Relaxed point defects in Sc2Ti3N6 (C2/m)

Each is one defect in a periodic cell, named by the atoms that it adds and removes. Nearby atoms may have rearranged, and its site needn't be the most stable one. Unless it was free, the lattice is the bulk crystal's, which may come from another functional.

One interstitial He atom (HeN12Sc4Ti6), relaxed in r2SCAN with the lattice free:
23
Lattice="5.2698 0 -0.0062 0.8698 4.5389 5.1 7.0093 0 10.1938" pbc="T T T"
Ti 1.816 1.434 2.579
N 5.18 1.551 3.747
N 2.553 2.891 3.764
Sc 3.491 1.478 5.163
Sc 6.126 2.963 5.161
N 7.056 1.568 6.566
N 4.415 2.881 6.556
N 6.915 4.483 6.589
Ti 5.329 1.435 7.684
Ti 7.956 2.994 7.673
Ti 5.31 4.483 7.75
N 6.05 2.877 8.847
N 3.596 4.483 8.8
N 8.692 1.537 8.858
Sc 6.995 1.465 10.261
Sc 9.631 2.95 10.257
He 7.017 4.483 10.251
N 10.555 1.547 11.65
N 7.926 2.86 11.666
N 10.404 4.483 11.693
Ti 11.469 2.992 12.778
Ti 8.842 4.483 12.876
N 7.084 4.483 13.907
